Relaxed structures from a DFT study of F at the Σ11 (113)[1-10] symmetric tilt grain boundary in bcc Mo

They can include metastable forms and reference structures, such as a clean host or a free molecule. Learned potentials proposed many of the starting structures, and made any amorphous part.

A bicrystal and its third vector (FMo168), relaxed in r2SCAN:
169
Lattice="6.6838 7.3892 -0.0005 -6.6838 7.3892 0.0109 -0.0232 0.0192 27.2147" pbc="T T T"
Mo -1.114 4.395 0.202
Mo 3.343 4.393 0.192
Mo -5.57 7.182 0.16
Mo -1.112 7.18 0.16
Mo 3.342 7.182 0.151
Mo 1.115 11.784 0.203
Mo -1.113 1.756 0.405
Mo -3.339 9.141 0.418
Mo 1.113 9.146 0.397
Mo -3.342 6.428 1.465
Mo 1.116 6.428 1.465
Mo 5.57 6.429 1.454
Mo -3.342 3.718 1.672
Mo 1.116 3.717 1.671
Mo -1.114 11.109 1.67
Mo -5.568 8.52 2.3
Mo -1.113 8.521 2.288
Mo 3.344 8.52 2.289
Mo 3.343 5.722 2.744
Mo -1.113 5.722 2.751
Mo 1.114 13.112 2.753
Mo -1.113 3.081 3.086
Mo -3.34 10.47 3.097
Mo 1.115 10.469 3.086
Mo -3.341 7.797 3.672
Mo 1.115 7.798 3.661
Mo 5.571 7.798 3.661
Mo -3.341 5.054 4.146
Mo 1.116 5.054 4.146
Mo -1.112 12.444 4.148
Mo 1.115 2.415 4.577
Mo -1.113 9.805 4.575
Mo 3.343 9.804 4.577
Mo -5.568 7.098 5.079
Mo -1.113 7.097 5.077
Mo 3.344 7.097 5.065
Mo 3.343 4.413 5.545
Mo -1.114 4.414 5.55
Mo 1.116 11.803 5.554
Mo -1.112 1.748 5.999
Mo -3.339 9.138 6.01
Mo 1.116 9.138 5.997
Mo -3.342 6.44 6.488
Mo 1.116 6.44 6.486
Mo 5.571 6.44 6.477
Mo 1.117 3.748 6.974
Mo -3.341 3.751 6.972
Mo -1.112 11.139 6.976
Mo -5.569 8.455 7.465
Mo -1.113 8.455 7.452
Mo 3.345 8.455 7.456
Mo -1.111 5.752 7.936
Mo 3.348 5.757 7.927
Mo 1.112 13.141 7.94
Mo -1.114 3.089 8.392
Mo -3.341 10.474 8.411
Mo 1.116 10.477 8.394
Mo 1.122 7.803 8.842
Mo -3.349 7.797 8.861
Mo 5.567 7.801 8.853
Mo -3.343 5.086 9.368
Mo 1.116 5.08 9.357
Mo -1.109 12.468 9.367
Mo 1.111 2.447 9.816
Mo -1.104 9.818 9.806
Mo 3.338 9.846 9.811
Mo -5.586 7.091 10.266
Mo -1.1 7.087 10.254
Mo 3.343 7.089 10.271
Mo 3.353 4.39 10.844
Mo -1.12 4.42 10.901
Mo 1.116 11.812 10.891
Mo -1.128 1.787 11.19
Mo -3.339 9.145 11.216
Mo 1.114 9.166 11.199
Mo -3.343 6.367 11.608
Mo 1.099 6.403 11.553
Mo 5.589 6.381 11.619
Mo 1.083 3.728 12.29
Mo -3.36 3.802 12.341
Mo -1.109 11.13 12.288
Mo -5.585 8.443 12.486
Mo -1.122 8.399 12.488
Mo 3.33 8.498 12.49
F 1.87 5.64 13.541
Mo -1.151 3.081 13.823
Mo 4.014 5.572 13.754
Mo -3.4 7.588 13.78
Mo 1.044 7.68 13.797
Mo 5.54 7.73 13.781
Mo -3.356 10.276 13.808
Mo 1.072 10.396 13.807
Mo 0.969 13.033 13.955
Mo -1.264 5.678 14.096
Mo -5.603 8.404 15.104
Mo -1.152 8.4 15.078
Mo 3.291 8.411 15.098
Mo 1.061 3.687 15.312
Mo -1.152 11.094 15.309
Mo 3.283 11.11 15.292
Mo -3.39 6.315 15.941
Mo 5.54 6.338 15.93
Mo 1.035 6.337 15.991
Mo -1.163 1.729 16.388
Mo -3.378 9.091 16.389
Mo 1.072 9.114 16.391
Mo -1.169 4.354 16.724
Mo 3.297 4.36 16.694
Mo 1.069 11.754 16.714
Mo -5.624 7.036 17.298
Mo -1.148 7.028 17.296
Mo 3.302 7.032 17.289
Mo 1.072 2.39 17.771
Mo -1.155 9.767 17.781
Mo 3.292 9.777 17.784
Mo -3.389 5.031 18.213
Mo 1.069 5.023 18.219
Mo -1.155 12.409 18.215
Mo -3.395 7.736 18.733
Mo 1.068 7.739 18.729
Mo 5.528 7.741 18.725
Mo -1.162 3.03 19.194
Mo -3.387 10.419 19.193
Mo 1.07 10.42 19.192
Mo -1.161 5.693 19.638
Mo 3.3 5.697 19.627
Mo 1.066 13.081 19.637
Mo -5.613 8.392 20.133
Mo -1.161 8.391 20.121
Mo 3.296 8.391 20.125
Mo 1.07 3.691 20.607
Mo -1.16 11.082 20.61
Mo 3.295 11.083 20.612
Mo -3.389 6.378 21.091
Mo 1.068 6.377 21.092
Mo 5.525 6.377 21.08
Mo -1.16 1.691 21.58
Mo -3.386 9.081 21.591
Mo 1.068 9.08 21.58
Mo -1.16 4.358 22.034
Mo 3.296 4.355 22.017
Mo 1.068 11.745 22.031
Mo -5.615 7.031 22.49
Mo -1.16 7.03 22.49
Mo 3.296 7.03 22.48
Mo 1.068 2.362 22.996
Mo -1.16 9.751 22.997
Mo 3.296 9.752 22.998
Mo 1.069 4.985 23.449
Mo -1.159 12.375 23.45
Mo -3.387 4.987 23.45
Mo -3.388 7.743 23.907
Mo 1.069 7.743 23.897
Mo 5.524 7.743 23.895
Mo -1.159 3.023 24.537
Mo -3.387 10.412 24.55
Mo 1.068 10.413 24.536
Mo -1.159 5.667 24.833
Mo 3.296 5.668 24.82
Mo 1.067 13.057 24.832
Mo -1.16 8.477 25.241
Mo 3.297 8.478 25.24
Mo -5.615 8.478 25.25
Mo 1.068 3.668 25.957
Mo -1.16 11.057 25.958
Mo 3.295 11.057 25.956
Mo -3.388 6.406 26.101
Mo 1.069 6.405 26.101
Mo 5.523 6.405 26.09
